Relaxed point defects in MgB9N (R-3m)

Each is one defect in a periodic cell, named by the atoms that it adds and removes. Nearby atoms may have rearranged, and its site needn't be the most stable one. Unless it was free, the lattice is the bulk crystal's, which may come from another functional.

As in place of one N atom (AsB72Mg8N7), loosely relaxed in r2SCAN:
88
Lattice="-5.4778 -3.1626 6.6623 0 6.3252 6.6623 -5.4778 3.1626 -6.6623" pbc="T T T"
B -6.381 2.642 -5.329
B -4.577 2.641 -5.33
B -5.479 4.205 -5.331
B -7.379 2.065 -4.053
B -3.579 2.064 -4.052
B -5.48 5.357 -4.054
Mg -5.477 3.164 -3.269
As -5.474 3.164 -0.958
B -5.477 1.434 -0.281
B -6.974 4.027 -0.28
B -3.979 4.027 -0.277
B -9.495 0.843 0.319
B -6.947 0.785 0.335
B -4.009 0.784 0.336
B -1.461 0.841 0.32
B -8.271 3.079 0.335
B -2.687 3.081 0.337
B -6.803 5.624 0.336
B -4.153 5.62 0.337
B -5.48 7.802 0.32
N -8.214 1.582 0.656
N -2.743 1.582 0.656
N -5.478 6.321 0.656
B -6.365 -0.548 1.375
B -4.592 -0.55 1.373
B -5.479 0.969 1.372
B -9.135 4.249 1.375
B -7.379 4.26 1.373
B -3.575 4.261 1.376
B -1.82 4.251 1.373
B -8.25 5.787 1.373
B -2.707 5.788 1.372
B -7.327 -1.097 2.631
B -3.631 -1.1 2.631
B -5.478 2.153 2.587
B -10.091 3.691 2.631
B -6.353 3.668 2.589
B -4.602 3.668 2.59
B -0.862 3.696 2.632
B -8.246 6.894 2.629
B -2.709 6.894 2.63
Mg -8.188 1.597 2.756
Mg -2.769 1.599 2.755
Mg -5.477 6.289 2.756
Mg -5.476 0.005 3.927
Mg -8.211 4.743 3.927
Mg -2.736 4.746 3.926
B -6.337 2.666 4.04
B -4.619 2.666 4.04
B -5.477 4.153 4.042
B -8.202 -0.576 4.072
B -2.755 -0.575 4.07
B -10.077 2.671 4.07
B -0.881 2.672 4.069
B -7.353 7.389 4.067
B -3.603 7.388 4.069
B -8.134 0.595 5.314
B -2.821 0.596 5.313
B -9.028 2.144 5.313
B -7.274 2.124 5.321
B -3.683 2.125 5.324
B -1.93 2.143 5.31
B -5.478 5.233 5.324
B -6.371 6.744 5.312
B -4.586 6.743 5.31
N -5.478 -0.001 6.011
N -8.217 4.744 6.011
N -2.738 4.744 6.011
B -5.476 -1.48 6.341
B -9.497 5.485 6.341
B -1.458 5.483 6.342
B -6.728 0.759 6.356
B -4.227 0.756 6.358
B -8.184 3.281 6.356
B -2.768 3.281 6.356
B -6.936 5.448 6.358
B -4.02 5.45 6.356
B -6.74 2.434 7.005
B -4.216 2.431 7.008
B -5.481 4.62 7.008
N -5.478 3.162 7.371
Mg -5.478 3.162 9.442
B -5.478 1.013 10.733
B -7.338 4.236 10.732
B -3.617 4.236 10.733
B -5.477 2.141 11.981
B -6.361 3.672 11.981
B -4.595 3.671 11.979

As in place of one N atom (AsB72Mg8N7, charge +2), loosely relaxed in r2SCAN:
88
Lattice="-5.4778 -3.1626 6.6623 0 6.3252 6.6623 -5.4778 3.1626 -6.6623" pbc="T T T"
B -6.374 2.645 -5.327
B -4.587 2.643 -5.327
B -5.482 4.195 -5.327
B -7.36 2.076 -4.058
B -3.597 2.076 -4.056
B -5.479 5.335 -4.058
Mg -5.477 3.162 -3.185
As -5.492 3.152 -0.569
B -5.487 1.382 -0.274
B -7.023 4.045 -0.272
B -3.929 4.057 -0.338
B -9.502 0.839 0.317
B -6.971 0.766 0.335
B -3.99 0.775 0.324
B -1.457 0.837 0.314
B -8.3 3.068 0.335
B -2.672 3.07 0.312
B -6.802 5.645 0.325
B -4.155 5.64 0.313
B -5.482 7.808 0.313
N -8.218 1.581 0.647
N -2.743 1.586 0.632
N -5.476 6.319 0.633
B -6.375 -0.562 1.368
B -4.583 -0.551 1.372
B -5.486 0.955 1.399
B -9.153 4.249 1.368
B -1.825 4.233 1.362
B -7.395 4.261 1.401
B -3.592 4.252 1.358
B -8.248 5.796 1.372
B -2.723 5.792 1.363
B -7.342 -1.108 2.619
B -3.614 -1.087 2.627
B -5.485 2.143 2.608
B -10.11 3.685 2.619
B -6.365 3.667 2.611
B -4.604 3.667 2.577
B -0.879 3.668 2.634
B -8.228 6.903 2.625
B -2.739 6.894 2.632
Mg -8.191 1.596 2.742
Mg -2.746 1.598 2.728
Mg -5.467 6.309 2.729
Mg -5.482 -0.031 3.934
Mg -8.248 4.757 3.934
Mg -2.727 4.751 3.931
B -4.595 2.672 4.022
B -5.461 4.171 4.024
B -8.196 -0.568 4.055
B -2.746 -0.572 4.063
B -10.066 2.675 4.053
B -6.323 2.674 4.052
B -0.87 2.657 4.075
B -7.345 7.395 4.061
B -3.611 7.405 4.074
B -8.113 0.597 5.282
B -2.827 0.583 5.304
B -7.266 2.129 5.313
B -3.668 2.125 5.305
B -1.912 2.149 5.309
B -9.016 2.163 5.282
B -5.471 5.246 5.305
B -6.385 6.746 5.303
B -4.573 6.756 5.307
N -5.477 -0.001 6.01
N -8.217 4.745 6.011
N -2.736 4.746 6.008
B -5.474 -1.48 6.341
B -6.718 0.76 6.35
B -8.178 3.29 6.35
B -2.765 3.29 6.348
B -4.011 5.448 6.348
B -9.497 5.487 6.341
B -1.457 5.484 6.337
B -4.234 0.752 6.354
B -6.944 5.445 6.354
B -6.744 2.432 7.007
B -4.212 2.436 6.993
B -5.475 4.622 6.993
N -5.466 3.17 7.338
Mg -5.474 3.164 9.439
B -5.483 1.005 10.732
B -7.348 4.237 10.73
B -3.606 4.243 10.737
B -5.476 2.14 11.972
B -6.361 3.674 11.972
B -4.592 3.674 11.975

As in place of one N atom (AsB72Mg8N7, charge -1, atomic moments summing to 0.4 μB), loosely relaxed in r2SCAN:
88
Lattice="-5.4778 -3.1626 6.6623 0 6.3252 6.6623 -5.4778 3.1626 -6.6623" pbc="T T T"
B -6.382 2.641 -5.328
B -4.577 2.641 -5.33
B -5.479 4.205 -5.33
B -3.577 2.064 -4.052
B -5.479 5.359 -4.054
B -7.38 2.065 -4.048
Mg -5.488 3.158 -3.268
As -5.476 3.163 -0.965
B -5.481 1.434 -0.283
B -6.976 4.023 -0.282
B -3.98 4.027 -0.274
B -9.496 0.843 0.32
B -6.942 0.787 0.337
B -4.011 0.783 0.327
B -1.46 0.84 0.32
B -8.267 3.082 0.337
B -2.687 3.082 0.339
B -6.805 5.622 0.327
B -4.152 5.62 0.339
B -5.48 7.803 0.32
N -8.213 1.583 0.659
N -2.744 1.581 0.651
N -5.48 6.32 0.651
B -6.36 -0.545 1.38
B -4.588 -0.549 1.37
B -5.476 0.969 1.371
B -9.13 4.253 1.381
B -7.377 4.262 1.372
B -3.576 4.261 1.38
B -1.819 4.251 1.373
B -8.248 5.79 1.369
B -2.707 5.788 1.373
B -7.319 -1.092 2.64
B -3.631 -1.078 2.635
B -5.455 2.138 2.595
B -10.084 3.695 2.64
B -6.355 3.695 2.597
B -4.605 3.666 2.596
B -0.86 3.696 2.63
B -8.226 6.883 2.633
B -2.707 6.896 2.628
Mg -2.884 1.516 2.751
Mg -8.156 1.614 2.765
Mg -5.605 6.231 2.752
Mg -5.364 0.076 3.93
Mg -2.773 4.725 3.911
Mg -8.095 4.806 3.929
B -4.62 2.643 4.036
B -6.339 2.664 4.031
B -5.498 4.163 4.038
B -8.201 -0.577 4.074
B -2.777 -0.562 4.065
B -10.077 2.673 4.071
B -0.888 2.67 4.06
B -7.351 7.363 4.063
B -3.609 7.383 4.06
B -8.135 0.594 5.316
B -2.824 0.594 5.315
B -9.029 2.143 5.315
B -7.275 2.124 5.318
B -3.686 2.125 5.326
B -1.934 2.14 5.304
B -5.48 5.231 5.326
B -6.374 6.743 5.313
B -4.59 6.742 5.304
N -5.477 0 6.017
N -8.216 4.744 6.017
N -2.74 4.743 6.005
B -5.476 -1.481 6.34
B -9.498 5.485 6.34
B -1.458 5.483 6.339
B -6.729 0.759 6.356
B -4.226 0.757 6.366
B -8.185 3.28 6.355
B -2.772 3.279 6.353
B -6.935 5.449 6.365
B -4.023 5.447 6.353
B -6.74 2.434 7.006
B -4.213 2.433 7.008
B -5.477 4.622 7.008
N -5.477 3.163 7.374
Mg -5.452 3.177 9.451
B -5.477 1.012 10.735
B -7.339 4.237 10.733
B -3.613 4.238 10.73
B -5.476 2.14 11.981
B -6.361 3.673 11.981
B -4.593 3.672 11.977

As in place of one N atom (AsB72Mg8N7, charge +1, atomic moments summing to 0.7 μB), relaxed in r2SCAN:
88
Lattice="-5.4778 -3.1626 6.6623 0 6.3252 6.6623 -5.4778 3.1626 -6.6623" pbc="T T T"
B -6.377 2.644 -5.33
B -4.583 2.643 -5.331
B -5.481 4.199 -5.331
B -7.366 2.073 -4.055
B -3.59 2.073 -4.055
B -5.478 5.342 -4.057
Mg -5.474 3.166 -3.219
As -5.482 3.161 -0.752
B -5.481 1.39 -0.28
B -7.014 4.046 -0.279
B -3.937 4.052 -0.305
B -9.499 0.841 0.316
B -6.96 0.772 0.334
B -3.998 0.776 0.331
B -1.459 0.839 0.314
B -8.289 3.074 0.334
B -2.674 3.076 0.326
B -6.805 5.638 0.331
B -4.151 5.634 0.326
B -5.481 7.805 0.314
N -8.216 1.581 0.649
N -2.743 1.584 0.643
N -5.477 6.32 0.643
B -6.37 -0.555 1.372
B -4.589 -0.552 1.373
B -5.483 0.961 1.384
B -9.144 4.249 1.372
B -1.82 4.245 1.37
B -7.389 4.261 1.385
B -3.579 4.259 1.368
B -8.251 5.791 1.373
B -2.712 5.791 1.37
B -7.337 -1.099 2.626
B -3.62 -1.093 2.629
B -5.48 2.149 2.591
B -10.098 3.684 2.626
B -6.357 3.668 2.593
B -4.603 3.668 2.58
B -0.869 3.678 2.632
B -8.234 6.9 2.627
B -2.727 6.898 2.63
Mg -8.182 1.601 2.745
Mg -2.764 1.6 2.74
Mg -5.474 6.294 2.74
Mg -5.478 -0.009 3.929
Mg -8.226 4.749 3.93
Mg -2.736 4.746 3.927
B -6.331 2.67 4.04
B -4.611 2.669 4.029
B -5.472 4.16 4.031
B -8.203 -0.569 4.064
B -2.748 -0.572 4.068
B -10.071 2.668 4.062
B -0.877 2.661 4.071
B -7.346 7.393 4.066
B -3.612 7.398 4.071
B -8.118 0.599 5.297
B -2.829 0.594 5.305
B -7.266 2.13 5.317
B -3.68 2.127 5.315
B -9.016 2.157 5.296
B -1.927 2.15 5.306
B -5.475 5.235 5.315
B -6.377 6.739 5.304
B -4.579 6.742 5.306
N -5.477 -0.002 6.009
N -8.218 4.745 6.01
N -2.737 4.745 6.009
B -5.475 -1.481 6.338
B -9.498 5.486 6.338
B -1.458 5.483 6.338
B -6.72 0.761 6.354
B -4.233 0.757 6.355
B -8.178 3.287 6.354
B -2.77 3.286 6.353
B -6.939 5.443 6.355
B -4.017 5.446 6.353
B -6.739 2.434 7.006
B -4.217 2.433 7.002
B -5.479 4.619 7.002
N -5.473 3.165 7.364
Mg -5.476 3.163 9.442
B -5.479 1.004 10.733
B -7.348 4.24 10.732
B -3.609 4.241 10.734
B -5.477 2.14 11.974
B -6.362 3.673 11.974
B -4.594 3.672 11.974
